Relaxed structures: Pnnm RuSb2(010) on Fm-3m CaF2(111)

2 cells of RuSb2(010) on 3 of CaF2(111), with [101] along [1-21]; the film is strained by +3.8% and −3.4% in the plane and +0.6% along its normal. The learned potential PET-MAD placed the film on the substrate, for up to three pairs of terminations. DFT then relaxed up to 6 Å on each side of the interface, with the rest of the substrate held and the rest of the film rigid, and the same atoms of each slab alone.

The interface (18 Ca, 36 F, 14 Ru and 28 Sb atoms), relaxed in r2SCAN+rVV10:
96
Lattice="0 6.6465 0 -5.7561 -3.3233 0 0 0 56" pbc="T T F"
F -5.752 -3.321 6.883
F -3.833 0.002 6.883
F -1.914 3.325 6.883
Ca -5.754 1.106 7.692
Ca -1.917 1.106 7.692
Ca -3.835 4.429 7.692
F -5.752 -1.108 8.482
F -3.833 2.216 8.482
F -1.914 5.539 8.482
F -1.918 1.107 10.024
F -3.837 4.431 10.024
F 0 4.43 10.024
Ca -1.922 -1.108 10.808
Ca -3.841 2.215 10.808
Ca -0.004 2.215 10.808
F -3.837 -0.002 11.597
F -1.919 3.322 11.597
F 0 6.645 11.597
F -1.919 -1.108 13.168
F -3.837 2.216 13.168
F 0 2.215 13.168
Ca -3.837 0 13.951
Ca 0 0 13.951
Ca -1.919 3.323 13.951
F -3.837 -2.216 14.734
F -1.919 1.108 14.734
F 0 4.431 14.734
F -3.837 0 16.301
F 0 0 16.301
F -1.919 3.323 16.301
Ca -3.837 -2.216 17.084
Ca -1.919 1.108 17.084
Ca 0 4.431 17.084
F -1.919 -1.108 17.868
F -3.837 2.216 17.868
F 0 2.215 17.868
F -3.838 -2.215 19.43
F -1.922 1.112 19.43
F -0.003 4.432 19.434
Ca -1.919 -1.101 20.212
Ca -3.845 2.218 20.213
Ca -0.001 2.215 20.213
F -3.835 -0.005 20.995
F -0.007 0.012 21
F -1.926 3.327 20.999
F -5.754 -1.092 22.548
F -3.875 2.205 22.533
F -1.904 -1.099 22.551
Ca -3.846 0.002 23.326
Ca -1.92 3.34 23.311
Ca -0.004 0.003 23.351
F -1.953 1.156 24.075
F -3.824 4.404 24.08
F -0.008 4.423 24.204
Sb -3.05 -0.379 26.821
Sb -0.203 1.255 26.813
Ru -5.378 0.279 27.946
Ru -2.513 1.966 27.968
Sb -4.894 2.755 28.774
Sb -2.004 4.421 28.772
Sb -4.886 -0.574 30.248
Sb -2.009 1.093 30.259
Ru -5.419 -2.976 31.204
Ru -2.539 -1.311 31.202
Sb -3.072 2.931 32.167
Sb -0.194 4.592 32.167
Sb -3.074 -0.387 33.609
Sb -0.196 1.275 33.609
Ru -5.427 0.364 34.571
Ru -2.549 2.026 34.571
Sb -4.9 2.782 35.535
Sb -2.022 4.444 35.535
Sb -4.897 -0.546 36.974
Sb -2.019 1.116 36.974
Ru -5.426 -2.96 37.941
Ru -2.547 -1.298 37.941
Sb -3.072 2.931 38.903
Sb -0.194 4.592 38.903
Sb -3.074 -0.387 40.344
Sb -0.196 1.275 40.344
Ru -5.427 0.364 41.306
Ru -2.549 2.026 41.306
Sb -4.9 2.782 42.27
Sb -2.022 4.444 42.27
Sb -4.897 -0.546 43.709
Sb -2.019 1.116 43.709
Ru -5.43 -2.952 44.686
Ru -2.552 -1.29 44.686
Sb -3.076 2.947 45.625
Sb -0.198 4.608 45.625
Sb -3.074 -0.376 47.13
Sb -0.196 1.286 47.13
Ru -5.463 0.435 47.949
Ru -2.585 2.097 47.949
Sb -4.894 2.78 49.112
Sb -2.016 4.442 49.112

The strained slab of Pnnm RuSb2(010) alone (14 Ru and 28 Sb atoms), relaxed in r2SCAN+rVV10:
42
Lattice="0 6.6465 0 -5.7561 -3.3233 0 0 0 35.84" pbc="T T F"
Sb -3.088 -0.381 6.772
Sb -0.21 1.28 6.772
Ru -5.402 0.305 7.937
Ru -2.524 1.966 7.937
Sb -4.91 2.775 8.748
Sb -2.032 4.436 8.748
Sb -4.904 -0.559 10.233
Sb -2.026 1.103 10.233
Ru -5.436 -2.96 11.184
Ru -2.558 -1.298 11.184
Sb -3.09 2.945 12.149
Sb -0.212 4.607 12.149
Sb -3.092 -0.373 13.591
Sb -0.214 1.289 13.591
Ru -5.445 0.378 14.552
Ru -2.567 2.04 14.552
Sb -4.918 2.796 15.516
Sb -2.04 4.458 15.516
Sb -4.915 -0.532 16.955
Sb -2.037 1.13 16.955
Ru -5.443 -2.946 17.923
Ru -2.566 -1.284 17.923
Sb -3.09 2.945 18.884
Sb -0.212 4.607 18.884
Sb -3.092 -0.373 20.326
Sb -0.214 1.289 20.326
Ru -5.445 0.378 21.287
Ru -2.567 2.04 21.287
Sb -4.918 2.796 22.251
Sb -2.04 4.458 22.251
Sb -4.915 -0.532 23.691
Sb -2.037 1.13 23.691
Ru -5.448 -2.938 24.667
Ru -2.57 -1.276 24.667
Sb -3.094 2.961 25.606
Sb -0.216 4.622 25.606
Sb -3.092 -0.362 27.111
Sb -0.214 1.3 27.111
Ru -5.481 0.449 27.93
Ru -2.603 2.111 27.93
Sb -4.912 2.794 29.093
Sb -2.034 4.456 29.093
